Relaxed structures: I-42d CuInSe2(110) on F-43m ZnSe(110)

1 cell of CuInSe2(110) on 2 of ZnSe(110), with [1-11] along [1-1-2]; the film is strained by −2.4% and −2.8% in the plane and +2.6% along its normal. The learned potential PET-MAD placed the film on the substrate, for up to three pairs of terminations. DFT then relaxed up to 6 Å on each side of the interface, with the rest of the substrate held and the rest of the film rigid, and the same atoms of each slab alone.

The interface (11 Cu, 11 In, 42 Se and 20 Zn atoms), relaxed in r2SCAN+rVV10:
84
Lattice="3.9914 5.6447 0 -3.9914 5.6447 0 0 0 56" pbc="T T F"
Se -0.003 4.356 7.309
Se -0.003 10.001 7.309
Zn -2 3.236 7.941
Zn 1.991 3.236 7.941
Zn 0.001 5.633 9.377
Zn 0.001 11.277 9.377
Se -1.996 7.052 9.479
Se 1.995 7.052 9.479
Se 0 4.252 11.433
Se 0 9.897 11.433
Zn -1.994 2.833 11.477
Zn 1.997 2.833 11.477
Zn 0 0 13.447
Zn 0 5.645 13.447
Se -1.996 7.056 13.447
Se 1.996 7.056 13.447
Zn -1.996 2.822 15.443
Zn 1.996 2.822 15.443
Se 0 4.234 15.443
Se 0 9.878 15.443
Zn 0 0 17.438
Zn 0 5.645 17.438
Se -1.996 7.056 17.438
Se 1.996 7.056 17.438
Zn -1.996 2.822 19.434
Zn 1.996 2.822 19.434
Se 0 4.234 19.434
Se 0 9.878 19.434
Zn -3.983 5.645 21.428
Zn -0.003 5.647 21.424
Se -1.993 7.059 21.426
Se 1.999 7.05 21.419
Zn -1.998 2.858 23.376
Se 0.013 4.229 23.414
Zn -1.985 8.441 23.444
Se -0.005 9.883 23.425
Se 2.007 7.019 25.343
Zn -3.911 5.635 25.432
Zn -0.065 5.687 25.368
Se -1.996 7.104 25.458
Se 0.133 4.263 27.379
Cu -1.919 8.466 27.404
In 1.913 8.53 27.479
Se -0.139 10.033 27.497
Se -2.119 7.159 29.401
Cu 0.01 0.023 29.494
In 0 5.705 29.564
Se 2.134 7.153 29.665
Se 0.12 9.988 31.485
Cu -2.007 2.867 31.625
In 2.004 2.855 31.621
Se -0.122 4.325 31.755
Se 1.876 7.155 33.588
In 0.002 0.032 33.713
Cu 0 5.688 33.714
Se -1.873 7.156 33.841
Se 0.124 4.332 35.684
In -1.994 2.856 35.813
Cu 1.996 2.863 35.813
Se -0.122 9.978 35.939
Se -2.116 7.155 37.786
Cu 0 0.043 37.912
In 0.002 5.677 37.911
Se 2.118 7.155 38.039
Se 0.124 9.977 39.882
Cu -1.995 2.863 40.011
In 1.997 2.856 40.011
Se -0.121 4.334 40.137
Se 1.876 7.155 41.983
In 0.002 0.032 42.108
Cu 0 5.688 42.109
Se -1.873 7.156 42.237
Se 0.124 4.357 44.079
In -1.964 2.843 44.2
Cu 2.001 2.881 44.192
Se -0.091 9.973 44.359
Se -2.222 7.124 46.126
In -0.071 5.742 46.29
Se 2.153 7.08 46.371
Cu -0.001 11.07 46.533
Cu -2.019 3.316 47.742
In 2.156 3.384 47.797
Se -0.071 4.433 48.517
Se 0.21 10.116 48.699

The strained slab of I-42d CuInSe2(110) alone (11 Cu, 11 In and 22 Se atoms), relaxed in r2SCAN+rVV10:
44
Lattice="3.9914 5.6447 0 -3.9914 5.6447 0 0 0 35.84" pbc="T T F"
Se -0.22 10.107 7.123
Se 0.075 4.413 7.319
In -2.165 3.375 8.02
Cu 2.021 3.31 8.093
Cu 0.004 11.068 9.282
In 0.073 5.73 9.545
Se -2.149 7.079 9.465
Se 2.233 7.119 9.705
Se 0.1 9.973 11.468
In 1.97 2.844 11.639
Cu -1.997 2.87 11.638
Se -0.123 4.352 11.759
Se 1.874 7.15 13.6
In 0 0.027 13.725
Cu -0.001 5.683 13.726
Se -1.875 7.15 13.853
Se 0.122 4.327 15.696
In -1.996 2.851 15.825
Cu 1.995 2.858 15.825
Se -0.123 9.973 15.951
Se -2.117 7.15 17.797
Cu -0.001 0.038 17.923
In 0 5.672 17.922
Se 2.117 7.15 18.051
Se 0.122 9.972 19.894
Cu -1.996 2.858 20.023
In 1.995 2.851 20.023
Se -0.123 4.329 20.148
Se 1.874 7.15 21.995
In 0 0.027 22.12
Cu -0.001 5.683 22.121
Se -1.875 7.15 22.248
Se 0.122 4.352 24.091
In -1.965 2.838 24.211
Cu 1.999 2.876 24.203
Se -0.093 9.968 24.37
Se -2.224 7.119 26.138
In -0.073 5.737 26.302
Se 2.151 7.075 26.383
Cu -0.003 11.065 26.545
Cu -2.02 3.311 27.754
In 2.154 3.379 27.809
Se -0.072 4.428 28.529
Se 0.209 10.111 28.71
